Relaxed structures from a DFT study of an N dangling bond (backed by two Si and one Ga) near the interface of Si3N4 on the polar faces of Al0.25Ga0.75N

They can include metastable forms and reference structures, such as a clean host or a free molecule. Learned potentials proposed many of the starting structures, and made any amorphous part.

A periodic cell (Al20Ga55H20N146Si50, charge -1), relaxed in r2SCAN:
291
Lattice="11.4786 0 0 -0.4415 11.4701 0 -0.3003 -0.2072 23.7841" pbc="T T T"
H 7.269 10.323 0.013
N 10.196 1.203 0.473
N 0.041 6.632 0.538
N 9.173 4.41 0.677
N 6.989 1.982 0.778
N 3.831 2.717 0.83
N 0.748 3.523 0.835
N 6.089 5.029 0.763
N 2.123 8.9 0.834
N 10.56 9.683 0.813
N 4.303 11.081 0.772
N 1.634 0.418 0.939
N 3.1 5.808 0.938
N 8.301 7.373 0.913
N 5.242 8.044 0.902
N 7.466 10.425 0.998
Ga 8.741 2.499 1.238
Ga 10.138 7.859 1.326
Al 9.247 10.971 1.307
Ga 6.534 0.28 1.419
Ga 3.358 0.896 1.431
Al 0.402 1.68 1.351
Ga 5.687 3.191 1.392
Ga 10.95 4.874 1.396
Ga 7.834 5.574 1.441
Al 4.763 6.271 1.444
Ga 1.789 7.05 1.37
Al 0.837 10.19 1.407
Ga 2.578 4.099 1.451
Ga 6.985 8.635 1.536
Ga 3.9 9.333 1.489
N 8.788 2.517 3.246
N 9.225 10.939 3.224
N 0.356 1.757 3.265
N 5.66 3.323 3.35
N 10.962 4.848 3.307
N 10.1 7.844 3.285
N 0.858 10.078 3.316
N 6.525 0.208 3.364
N 3.488 0.956 3.377
N 2.574 4.059 3.398
N 7.822 5.55 3.363
N 4.822 6.331 3.365
N 1.734 7.114 3.365
N 6.945 8.615 3.443
N 3.894 9.322 3.413
Ga 1.682 0.447 3.918
Ga 10.095 1.243 3.939
Ga 6.995 2.016 3.93
Ga 9.199 4.288 3.95
Al 3.039 5.831 3.923
Ga 10.544 9.652 3.927
Ga 3.901 2.756 3.985
Ga 0.802 3.52 3.964
Al 6.085 5.058 3.971
Ga -0.036 6.612 3.99
Ga 8.33 7.345 3.975
Al 5.214 8.081 4.011
Al 2.134 8.858 3.993
Ga 7.453 10.437 3.967
Ga 4.342 11.146 4.031
N 2.995 5.846 5.846
N 1.69 0.461 5.887
N 10.093 1.229 5.887
N 6.984 1.959 5.896
N 3.893 2.752 5.924
N 0.771 3.547 5.915
N 9.249 4.302 5.896
N 6.103 5.045 5.854
N -0.034 6.562 5.938
N 8.333 7.363 5.908
N 5.188 8.132 5.888
N 2.161 8.854 5.893
N 10.531 9.654 5.875
N 7.419 10.458 5.914
N 4.367 11.131 5.979
Al 6.545 0.215 6.534
Ga 8.758 2.499 6.517
Ga 5.667 3.26 6.537
Ga 2.566 4.053 6.525
Al 10.979 4.804 6.523
Ga 7.87 5.559 6.5
Ga 4.772 6.322 6.52
Al 1.718 7.098 6.494
Ga 10.11 7.878 6.538
Ga 6.974 8.647 6.509
Al 3.89 9.368 6.526
Ga 9.207 10.918 6.548
Ga 3.45 0.965 6.565
Ga 0.379 1.74 6.56
Ga 0.825 10.146 6.553
N 6.534 0.218 8.431
N 10.988 4.794 8.413
N 7.823 5.555 8.43
N 1.723 7.098 8.38
N 6.942 8.629 8.447
N 3.918 9.331 8.411
N 3.418 1.003 8.52
N 0.412 1.703 8.521
N 8.753 2.502 8.452
N 5.628 3.285 8.489
N 2.608 4.008 8.48
N 4.825 6.317 8.475
N 10.103 7.917 8.474
N 0.839 10.191 8.519
N 9.207 10.917 8.489
Ga 9.196 4.31 9.035
Ga -0.044 6.606 9.033
Ga 8.312 7.362 9.021
Al 5.219 8.094 9.035
Ga 10.082 1.232 9.129
Ga 6.978 1.996 9.104
Al 3.895 2.757 9.107
Ga 0.836 3.519 9.135
Al 6.105 5.033 9.057
Ga 3.017 5.816 9.095
Ga 2.149 8.862 9.12
Ga 7.427 10.414 9.106
Ga 4.309 11.138 9.075
Al 1.711 0.454 9.168
Ga 10.548 9.705 9.217
N 6.125 5.001 10.947
N 8.34 7.382 10.925
N 5.205 8.088 10.917
N 3.898 2.765 11
N 9.189 4.314 10.95
N 2.962 5.843 11.038
N -0.02 6.644 10.951
N 7.425 10.414 11.049
N 4.257 11.054 11.005
N 1.673 0.451 11.077
N 10.069 1.3 11.054
N 7.033 1.982 11.067
N 0.816 3.501 11.126
N 2.176 8.809 11.083
N 10.545 9.765 11.22
Ga 10.96 4.868 11.534
Ga 6.465 0.169 11.626
Al 0.345 1.708 11.649
Al 8.785 2.572 11.598
Ga 5.664 3.225 11.641
Ga 7.86 5.621 11.592
Ga 4.781 6.275 11.561
Ga 10.096 7.913 11.607
Ga 6.983 8.607 11.564
Al 3.926 9.275 11.612
Ga 3.456 0.963 11.718
Al 1.667 7.073 11.68
Ga 2.601 4.055 11.785
Ga 0.927 10.12 11.875
Ga 9.108 11.052 11.885
H 0.254 1.536 13.226
H 3.59 1.111 13.283
N 6.02 -0.005 13.443
N 8.938 2.97 13.389
N 6.978 8.283 13.448
N 10.793 5.207 13.456
N 8.072 5.781 13.503
N 5.002 6.111 13.457
N 9.997 7.814 13.496
N 1.4 7.152 13.551
N 4.06 8.695 13.557
N 8.914 0.095 13.666
N 5.565 3.141 13.73
N 2.948 4.277 13.659
N 1.575 9.831 13.822
H 6.542 3.385 13.943
H -0.023 4.534 13.878
Si 9.141 4.573 13.948
H 4.272 9.635 13.938
Si 8.4 7.426 14.008
Si 5.491 7.62 14.043
Si -0.211 6.842 14.116
Si 4.553 4.653 14.211
H 0.442 2.652 14.293
Si 2.387 8.349 14.317
Si 6.981 11.191 14.431
Si 5.631 1.334 14.481
Si 8.843 1.658 14.49
N 0.544 3.394 14.999
Si 2.165 3.895 15.119
Si 0.887 10.6 15.116
N 7.256 1.389 15.159
N 1.504 0.807 15.373
N 9.207 4.344 15.616
N 10.678 10.608 15.554
N 10.076 1.831 15.745
N 3.359 2.737 15.713
N 8.469 7.862 15.716
N 4.646 0.471 15.79
N 5.698 7.652 15.755
N 6.586 10.185 15.763
N 4.705 4.833 15.945
N -0.377 6.798 15.872
Si 10.602 3.442 16.019
N 2.815 8.046 16.009
Si -0.149 0.773 16.101
Si 3.001 1.174 16.142
H 9.088 5.149 16.214
N 1.948 5.251 16.248
Si 7.041 8.608 16.279
Si 9.812 7.599 16.748
Si 4.38 7.927 16.745
Si 4.533 3.34 16.837
N 1.315 10.042 16.77
Si 5.277 10.864 16.757
H 6.423 2.069 16.915
Si 0.495 5.745 17.003
Si 3.442 5.393 17.051
Si -0.343 10.199 17.162
N 4.264 9.569 17.392
N 11.069 4.2 17.466
Si 2.529 9.169 17.456
N 5.702 2.372 17.582
H 6.81 6.048 17.688
N 2.58 1.354 17.796
N 10.326 8.912 17.809
N -0.153 0.317 17.861
N 9.401 6.443 17.941
N 6.862 0.121 18.03
N 4.056 6.699 17.952
N 7.091 8.771 18.001
N 3.493 4.006 18.059
H 1.983 0.636 18.178
H 8.77 2.131 18.447
N 0.61 6.735 18.448
Si 7.93 5.995 18.64
Si 7.377 10.36 18.73
Si 2.661 2.735 18.79
Si 10.061 3.882 18.901
Si 5.929 1.276 18.998
N 9.631 2.202 18.987
N 8.353 4.431 19.192
Si 10.567 6.512 19.223
N 2.113 8.845 19.197
Si 10.359 0.682 19.267
N 8.979 10.665 19.373
Si 10.117 9.295 19.5
Si 6.502 8.128 19.561
Si 4.274 6.279 19.67
N 4.98 -0.054 19.81
N 1.285 3.028 19.823
Si 1.608 7.265 19.793
N 10.921 4.976 19.935
N 3.788 2.317 19.996
N 5.426 4.907 20.021
N 2.567 5.859 20.136
N 7.499 6.865 20.096
N 4.896 7.925 20.124
N 6.392 2.479 20.228
N 9.905 7.769 20.178
N 6.638 9.755 20.17
Si 7.107 4.047 20.287
N 2.141 0.318 20.371
Si 1.72 10.062 20.436
Si 1.118 4.654 20.465
N -0.025 9.886 20.466
Si 3.773 0.75 20.646
Si 4.89 3.374 20.607
Si 4.785 9.741 20.651
Si 1.124 1.597 20.905
N 10.984 0.937 20.998
H -0.384 10.702 20.976
Si 8.693 7.375 21.318
N 0.709 7.369 21.422
H 0.168 8.234 21.377
N 3.141 9.876 21.532
Si 7.262 10.094 21.766
N 8.366 0.283 22.016
N 7.347 4.322 22.031
N 0.771 4.83 22.183
N 9.544 6.031 22.219
N 8.205 8.746 22.177
N 4.072 0.944 22.329
N 4.509 3.65 22.268
N 5.534 10.15 22.261
H 7.563 0.825 22.354
Si 9.806 1.258 22.366
N 1.665 2.297 22.395
N 10.105 3.038 22.378
H 5.469 6.143 22.391
Si -0.164 6.244 22.498
Si 8.956 4.407 22.685
Si 5.765 4.753 22.791
Si 4.051 10.829 22.804
Si 3.421 2.415 22.891
Si 0.368 3.351 22.895
H 1.898 8.673 23.596
H 10.207 9.452 23.573
H 7.944 7.327 23.685
H 4.973 7.897 23.666

A periodic cell (Al20Ga55H20N146Si50, charge -1), relaxed in r2SCAN:
291
Lattice="11.4786 0 0 -0.4415 11.4701 0 -0.3003 -0.2072 23.7841" pbc="T T T"
H 7.251 10.333 0.02
N 10.195 1.202 0.476
N 0.043 6.631 0.537
N 9.173 4.408 0.677
N 6.988 1.984 0.781
N 3.83 2.719 0.827
N 0.749 3.523 0.833
N 6.089 5.031 0.759
N 2.122 8.903 0.834
N 10.559 9.684 0.815
N 4.302 11.084 0.776
N 1.632 0.421 0.942
N 3.1 5.811 0.94
N 8.302 7.374 0.914
N 5.241 8.047 0.903
N 7.463 10.428 1.003
Ga 8.741 2.5 1.238
Ga 10.139 7.859 1.324
Al 9.246 10.973 1.307
Ga 6.531 0.284 1.423
Ga 3.356 0.9 1.43
Al 0.401 1.683 1.351
Ga 5.685 3.195 1.39
Ga 2.577 4.101 1.448
Ga 10.95 4.875 1.394
Ga 7.834 5.575 1.438
Al 4.763 6.273 1.442
Ga 1.789 7.053 1.37
Al 0.836 10.193 1.407
Ga 6.985 8.637 1.537
Ga 3.899 9.335 1.49
N 8.786 2.524 3.247
N 9.223 10.945 3.225
N 0.353 1.763 3.266
N 5.657 3.331 3.349
N 10.96 4.854 3.306
N 10.099 7.849 3.285
N 0.856 10.083 3.318
N 6.522 0.215 3.368
N 3.486 0.963 3.377
N 2.571 4.065 3.397
N 7.821 5.555 3.362
N 4.821 6.337 3.365
N 1.731 7.12 3.366
N 6.943 8.621 3.445
N 3.892 9.327 3.414
Ga 1.679 0.454 3.917
Ga 10.092 1.251 3.938
Ga 6.993 2.024 3.928
Ga 9.198 4.294 3.95
Al 3.038 5.837 3.922
Ga 10.542 9.656 3.926
Ga 3.898 2.763 3.984
Ga 0.8 3.527 3.964
Al 6.083 5.066 3.971
Ga -0.038 6.617 3.99
Ga 8.328 7.35 3.974
Al 5.212 8.087 4.011
Al 2.132 8.864 3.994
Ga 7.451 10.443 3.966
Ga 4.338 11.152 4.03
N 2.992 5.857 5.846
N 1.685 0.472 5.886
N 10.089 1.241 5.887
N 6.981 1.972 5.894
N 3.889 2.763 5.923
N 0.767 3.558 5.916
N 9.246 4.312 5.898
N 6.101 5.056 5.855
N -0.038 6.571 5.941
N 8.33 7.372 5.909
N 5.186 8.142 5.889
N 2.158 8.863 5.893
N 10.529 9.662 5.875
N 7.416 10.468 5.915
N 4.362 11.14 5.978
Al 6.54 0.228 6.528
Ga 8.754 2.511 6.519
Ga 5.663 3.271 6.537
Ga 2.562 4.063 6.525
Al 10.975 4.814 6.527
Ga 7.868 5.57 6.502
Ga 4.768 6.333 6.52
Al 1.714 7.107 6.495
Ga 10.106 7.887 6.54
Ga 6.971 8.656 6.507
Al 3.886 9.379 6.525
Ga 9.207 10.931 6.543
Ga 3.446 0.977 6.562
Ga 0.375 1.751 6.56
Ga 0.823 10.156 6.551
N 6.527 0.236 8.422
N 10.98 4.806 8.42
N 7.821 5.572 8.435
N 1.717 7.111 8.382
N 6.939 8.643 8.449
N 3.914 9.345 8.413
N 3.413 1.017 8.515
N 0.406 1.718 8.522
N 8.746 2.518 8.455
N 5.622 3.302 8.488
N 2.603 4.023 8.48
N 4.82 6.336 8.476
N 10.097 7.928 8.48
N 0.835 10.203 8.515
N 9.208 10.934 8.484
Ga 9.188 4.323 9.045
Ga -0.048 6.617 9.037
Ga 8.308 7.377 9.025
Al 5.215 8.111 9.033
Ga 10.076 1.25 9.131
Ga 6.969 2.013 9.107
Al 3.889 2.771 9.108
Ga 0.833 3.532 9.141
Al 6.099 5.049 9.056
Ga 3.014 5.829 9.095
Ga 2.143 8.875 9.119
Ga 7.424 10.439 9.082
Ga 4.305 11.156 9.07
Al 1.706 0.467 9.163
Ga 10.546 9.72 9.212
N 6.119 5.029 10.94
N 8.332 7.408 10.944
N 5.211 8.117 10.928
N 3.888 2.78 10.994
N 9.173 4.332 10.965
N 2.964 5.862 11.038
N -0.026 6.656 10.957
N 7.425 10.447 11.02
N 4.257 11.076 10.999
N 1.664 0.462 11.067
N 10.06 1.323 11.057
N 7.019 1.999 11.066
N 0.811 3.517 11.133
N 2.174 8.822 11.085
N 10.543 9.78 11.213
Ga 10.95 4.877 11.546
Ga 6.986 8.651 11.512
Ga 6.458 0.199 11.615
Al 8.768 2.587 11.619
Ga 7.844 5.641 11.594
Ga 4.78 6.297 11.559
Ga 10.104 7.933 11.611
Al 3.919 9.305 11.61
Ga 3.445 0.983 11.716
Al 0.342 1.72 11.65
Ga 5.651 3.25 11.662
Al 1.665 7.084 11.681
Ga 2.604 4.069 11.792
Ga 0.925 10.137 11.876
Ga 9.115 11.076 11.874
H 0.253 1.518 13.221
H 3.556 1.061 13.272
N 8.886 2.949 13.413
N 5.634 11.338 13.448
N 10.749 5.216 13.458
N 8.049 5.869 13.515
N 5.038 6.183 13.455
N 10.023 7.855 13.506
N 7.012 8.578 13.514
N 1.396 7.145 13.552
N 4.045 8.734 13.568
N 8.849 -0.007 13.669
N 5.556 3.206 13.656
N 2.964 4.329 13.657
N 1.562 9.825 13.823
H 6.531 3.364 13.934
H -0.077 4.532 13.886
H 4.212 9.686 13.943
Si 9.077 4.577 13.953
Si 8.443 7.492 14.035
Si -0.211 6.836 14.123
Si 5.463 7.691 14.068
Si 4.59 4.673 14.192
Si 7.009 10.559 14.158
H 0.439 2.647 14.274
Si 2.37 8.347 14.326
Si 8.709 1.58 14.528
Si 5.758 1.177 14.556
N 0.54 3.394 14.975
Si 2.172 3.891 15.103
Si 0.881 10.596 15.12
N 7.198 1.573 15.275
N 1.494 0.8 15.37
N 9.196 4.358 15.615
N 10.676 10.587 15.561
N 10.051 1.805 15.712
N 3.357 2.722 15.695
N 8.483 7.876 15.738
N 4.648 0.407 15.781
N 5.709 7.644 15.765
N 6.611 10.144 15.778
N 4.714 4.826 15.933
N -0.373 6.792 15.876
Si 10.578 3.419 15.987
N 2.82 8.043 16.008
Si -0.171 0.763 16.089
Si 3.004 1.16 16.126
N 1.95 5.239 16.247
H 9.108 5.158 16.224
Si 7.049 8.576 16.346
Si 4.545 3.319 16.811
Si 9.834 7.597 16.766
Si 4.379 7.912 16.755
N 1.323 10.039 16.772
Si 5.306 10.849 16.755
H 6.42 2.063 16.881
Si 3.45 5.373 17.044
Si 0.495 5.718 17.001
Si -0.334 10.197 17.17
N 11.055 4.177 17.445
N 4.283 9.55 17.403
Si 2.54 9.17 17.461
N 5.69 2.338 17.574
H 6.811 6.051 17.702
N 2.596 1.334 17.786
N 10.344 8.906 17.823
N -0.157 0.311 17.86
N 9.402 6.439 17.947
N 6.871 0.093 18.037
N 3.503 3.987 18.043
N 4.061 6.681 17.951
N 7.106 8.746 18.044
H 1.993 0.62 18.164
H 8.794 2.108 18.39
N 0.611 6.715 18.446
Si 7.933 5.988 18.65
Si 2.671 2.719 18.776
Si 7.385 10.347 18.754
Si 10.058 3.865 18.886
Si 5.932 1.265 18.984
N 9.622 2.187 18.98
N 8.354 4.421 19.189
Si 10.57 6.496 19.228
N 2.115 8.836 19.198
Si 10.359 0.673 19.267
N 8.986 10.652 19.386
Si 10.126 9.285 19.513
Si 6.504 8.111 19.596
Si 4.276 6.263 19.67
N 4.984 -0.066 19.814
N 1.291 3.014 19.81
Si 1.612 7.251 19.788
N 10.921 4.954 19.926
N 3.786 2.308 19.997
N 5.429 4.896 20.019
N 2.569 5.844 20.13
N 7.505 6.848 20.116
N 4.895 7.91 20.135
N 6.394 2.466 20.223
N 9.911 7.757 20.184
N 6.64 9.743 20.19
Si 7.111 4.03 20.283
N 2.144 0.307 20.37
Si 1.725 10.053 20.441
Si 1.12 4.638 20.456
N -0.019 9.876 20.481
Si 3.776 0.743 20.644
Si 4.893 3.363 20.602
Si 4.786 9.737 20.659
Si 1.128 1.59 20.898
N 10.986 0.934 20.996
H -0.377 10.698 20.984
Si 8.702 7.363 21.328
N 0.716 7.356 21.419
H 0.181 8.225 21.38
N 3.144 9.868 21.539
Si 7.265 10.084 21.782
N 8.37 0.274 22.023
N 7.351 4.309 22.029
N 0.774 4.82 22.176
N 9.551 6.02 22.221
N 8.211 8.735 22.187
N 4.073 0.939 22.329
N 4.513 3.644 22.265
N 5.534 10.143 22.273
H 7.565 0.82 22.354
Si 9.809 1.253 22.365
N 1.666 2.29 22.391
N 10.106 3.031 22.379
H 5.481 6.141 22.387
Si -0.157 6.235 22.496
Si 8.958 4.398 22.683
Si 5.769 4.748 22.785
Si 4.051 10.827 22.809
Si 3.423 2.412 22.887
Si 0.37 3.344 22.891
H 1.898 8.676 23.597
H 10.206 9.453 23.574
H 7.945 7.334 23.687
H 4.971 7.902 23.666

A periodic cell (Al20Ga55H20N146Si50, charge +1), relaxed in r2SCAN:
291
Lattice="11.4786 0 0 -0.4415 11.4701 0 -0.3003 -0.2072 23.7841" pbc="T T T"
H 7.262 10.315 0.014
N 10.195 1.201 0.469
N 0.039 6.632 0.536
N 9.171 4.408 0.676
N 6.986 1.981 0.775
N 3.83 2.716 0.829
N 0.746 3.523 0.835
N 6.085 5.026 0.76
N 2.123 8.9 0.831
N 10.559 9.682 0.811
N 4.299 11.083 0.771
N 1.634 0.421 0.949
N 8.298 7.37 0.912
N 5.239 8.044 0.901
N 3.093 5.805 0.956
N 7.463 10.423 0.998
Ga 8.737 2.499 1.243
Ga 10.132 7.86 1.329
Al 9.244 10.967 1.308
Ga 6.535 0.278 1.424
Ga 3.364 0.896 1.441
Al 0.393 1.685 1.355
Ga 5.687 3.19 1.399
Ga 10.945 4.873 1.401
Ga 7.832 5.573 1.444
Al 4.769 6.273 1.448
Ga 1.778 7.058 1.377
Al 0.833 10.183 1.408
Ga 2.57 4.086 1.459
Ga 6.983 8.633 1.54
Ga 3.899 9.332 1.492
N 8.786 2.515 3.246
N 9.223 10.938 3.223
N 0.355 1.754 3.266
N 10.96 4.846 3.308
N 10.099 7.843 3.285
N 0.858 10.078 3.315
N 6.523 0.208 3.366
N 3.485 0.955 3.38
N 5.658 3.32 3.352
N 2.573 4.059 3.4
N 7.82 5.547 3.363
N 4.817 6.328 3.364
N 1.733 7.112 3.365
N 6.943 8.613 3.445
N 3.893 9.321 3.414
Ga 1.679 0.445 3.926
Ga 10.092 1.24 3.939
Ga 6.994 2.013 3.935
Al 3.038 5.83 3.932
Ga 10.541 9.65 3.927
Ga 3.9 2.754 3.989
Ga 0.799 3.518 3.967
Ga 9.196 4.286 3.951
Al 6.083 5.056 3.973
Ga -0.04 6.609 3.991
Ga 8.328 7.343 3.976
Al 5.212 8.08 4.012
Al 2.134 8.859 3.995
Ga 7.452 10.434 3.967
Ga 4.341 11.143 4.034
N 1.689 0.459 5.892
N 10.092 1.227 5.888
N 6.983 1.957 5.901
N 3.89 2.75 5.928
N 0.771 3.544 5.917
N 9.248 4.299 5.898
N 6.101 5.042 5.856
N 2.994 5.843 5.851
N -0.034 6.559 5.939
N 8.332 7.36 5.91
N 5.186 8.128 5.89
N 2.159 8.851 5.894
N 10.531 9.652 5.875
N 7.418 10.455 5.916
N 4.365 11.129 5.982
Al 6.544 0.211 6.532
Ga 8.758 2.497 6.515
Ga 5.666 3.258 6.535
Ga 2.565 4.05 6.525
Al 10.977 4.802 6.521
Ga 7.869 5.557 6.496
Ga 4.771 6.32 6.519
Al 1.716 7.096 6.494
Ga 10.108 7.876 6.533
Ga 6.973 8.644 6.504
Al 3.888 9.365 6.524
Ga 9.206 10.916 6.543
Ga 3.449 0.962 6.564
Ga 0.378 1.737 6.559
Ga 0.824 10.143 6.551
N 6.533 0.213 8.434
N 10.987 4.791 8.416
N 7.822 5.552 8.432
N 1.723 7.094 8.383
N 6.941 8.626 8.447
N 3.917 9.328 8.415
N 3.418 0.999 8.526
N 0.412 1.701 8.526
N 8.754 2.499 8.454
N 5.626 3.282 8.494
N 2.607 4.005 8.487
N 4.823 6.314 8.479
N 10.102 7.913 8.474
N 0.838 10.189 8.521
N 9.207 10.916 8.489
Ga 9.194 4.308 9.026
Al 6.104 5.03 9.048
Ga -0.046 6.604 9.025
Ga 8.311 7.36 9.011
Al 5.22 8.091 9.027
Ga 10.083 1.229 9.123
Ga 6.979 1.993 9.091
Al 3.894 2.752 9.102
Ga 0.834 3.515 9.128
Ga 3.017 5.813 9.087
Ga 2.147 8.858 9.109
Ga 7.429 10.41 9.093
Ga 4.309 11.134 9.067
Al 1.71 0.452 9.163
Ga 10.547 9.7 9.202
N 9.188 4.312 10.948
N 6.125 4.999 10.949
N 8.339 7.38 10.922
N 5.206 8.083 10.917
N 3.897 2.76 11.009
N 2.966 5.838 11.046
N -0.021 6.642 10.95
N 7.428 10.411 11.044
N 4.259 11.049 11.01
N 1.676 0.45 11.084
N 10.071 1.298 11.057
N 7.033 1.978 11.065
N 0.818 3.499 11.135
N 2.173 8.804 11.081
N 10.543 9.76 11.216
Ga 10.957 4.866 11.521
Ga 4.786 6.273 11.545
Ga 6.47 0.164 11.594
Al 0.345 1.706 11.647
Al 8.786 2.571 11.585
Ga 5.669 3.222 11.617
Ga 7.863 5.62 11.572
Ga 10.093 7.91 11.591
Ga 6.984 8.606 11.551
Al 3.921 9.268 11.594
Ga 3.458 0.955 11.715
Al 1.664 7.07 11.666
Ga 2.603 4.051 11.76
Ga 0.921 10.116 11.849
Ga 9.114 11.045 11.865
H 0.257 1.535 13.236
H 3.619 1.108 13.287
N 6.056 0.024 13.433
N 8.926 2.97 13.384
N 10.78 5.207 13.45
N 6.973 8.293 13.447
N 8.063 5.788 13.498
N 5.011 6.108 13.459
N 9.99 7.802 13.488
N 1.403 7.133 13.553
N 4.056 8.69 13.556
N 8.928 0.084 13.664
N 2.971 4.29 13.679
N 5.577 3.138 13.751
N 1.559 9.81 13.82
H 6.56 3.38 13.937
H -0.039 4.528 13.863
Si 9.133 4.572 13.943
H 4.257 9.628 13.945
Si 8.391 7.434 14.007
Si 5.49 7.632 14.042
Si -0.218 6.832 14.116
Si 4.592 4.649 14.228
H 0.446 2.662 14.289
Si 2.384 8.341 14.311
Si 7.001 11.179 14.432
Si 5.652 1.35 14.473
Si 8.857 1.657 14.478
N 0.539 3.406 14.998
Si 2.14 3.933 15.139
Si 0.872 10.586 15.111
N 7.269 1.38 15.159
N 1.507 0.797 15.368
N 9.197 4.348 15.612
N 10.668 10.613 15.553
N 10.078 1.839 15.738
N 3.33 2.769 15.716
N 8.468 7.868 15.714
N 4.655 0.498 15.773
N 5.696 7.652 15.754
N 6.577 10.181 15.757
N -0.379 6.803 15.872
Si 10.592 3.452 16.02
N 4.717 4.838 15.956
N 2.817 8.043 16.008
Si -0.159 0.775 16.101
Si 3.008 1.175 16.113
H 9.07 5.153 16.21
N 1.948 5.276 16.257
Si 7.04 8.604 16.285
Si 4.383 7.929 16.749
Si 4.54 3.354 16.846
Si 9.81 7.602 16.751
N 1.304 10.037 16.761
Si 5.285 10.879 16.756
H 6.431 2.081 16.927
Si 0.482 5.755 17.012
Si 3.444 5.407 17.063
Si -0.351 10.203 17.164
N 4.246 9.587 17.362
N 11.069 4.207 17.464
Si 2.515 9.17 17.463
N 5.687 2.36 17.577
H 6.815 6.05 17.684
N 2.57 1.362 17.768
N 10.322 8.914 17.809
N -0.143 0.326 17.859
N 9.403 6.446 17.943
N 6.852 0.124 18.025
N 4.062 6.71 17.957
N 7.079 8.777 18.001
H 1.859 0.706 18.075
N 3.488 4.008 18.051
H 8.757 2.136 18.47
N 0.608 6.743 18.452
Si 7.931 5.996 18.641
Si 7.373 10.365 18.734
Si 2.665 2.733 18.793
Si 10.058 3.885 18.902
Si 5.912 1.272 19.01
N 9.636 2.206 18.978
N 8.357 4.434 19.192
Si 10.566 6.517 19.232
N 2.114 8.847 19.192
Si 10.359 0.688 19.273
N 8.978 10.672 19.36
Si 10.111 9.3 19.503
Si 6.505 8.131 19.569
Si 4.281 6.283 19.683
N 4.979 -0.069 19.805
N 1.305 3.029 19.828
Si 1.609 7.267 19.8
N 10.933 4.976 19.93
N 3.828 2.294 19.951
N 5.427 4.904 20.01
N 2.571 5.859 20.129
N 7.501 6.867 20.096
N 4.897 7.928 20.126
N 6.402 2.481 20.218
N 9.9 7.774 20.181
N 6.641 9.758 20.172
Si 7.115 4.049 20.292
N 2.14 0.324 20.35
Si 1.717 10.068 20.431
Si 1.129 4.655 20.473
N -0.026 9.889 20.457
Si 3.772 0.739 20.642
Si 4.895 3.372 20.603
Si 4.784 9.736 20.661
Si 1.122 1.593 20.909
N 10.984 0.936 20.995
H -0.386 10.703 20.974
Si 8.691 7.374 21.328
N 0.706 7.366 21.414
H 0.17 8.235 21.377
N 3.135 9.883 21.526
Si 7.261 10.098 21.773
N 8.363 0.287 22.012
N 7.345 4.322 22.03
N 0.777 4.829 22.185
N 9.547 6.026 22.211
N 8.202 8.748 22.177
N 4.07 0.946 22.32
N 4.5 3.648 22.257
N 5.528 10.152 22.259
H 7.562 0.825 22.366
Si 9.803 1.257 22.374
N 1.662 2.291 22.396
N 10.106 3.038 22.373
H 5.465 6.139 22.385
Si -0.164 6.242 22.505
Si 8.955 4.404 22.689
Si 5.761 4.751 22.793
Si 4.048 10.832 22.809
Si 3.42 2.413 22.895
Si 0.364 3.349 22.897
H 1.898 8.67 23.594
H 10.204 9.449 23.571
H 7.938 7.323 23.686
H 4.971 7.897 23.664
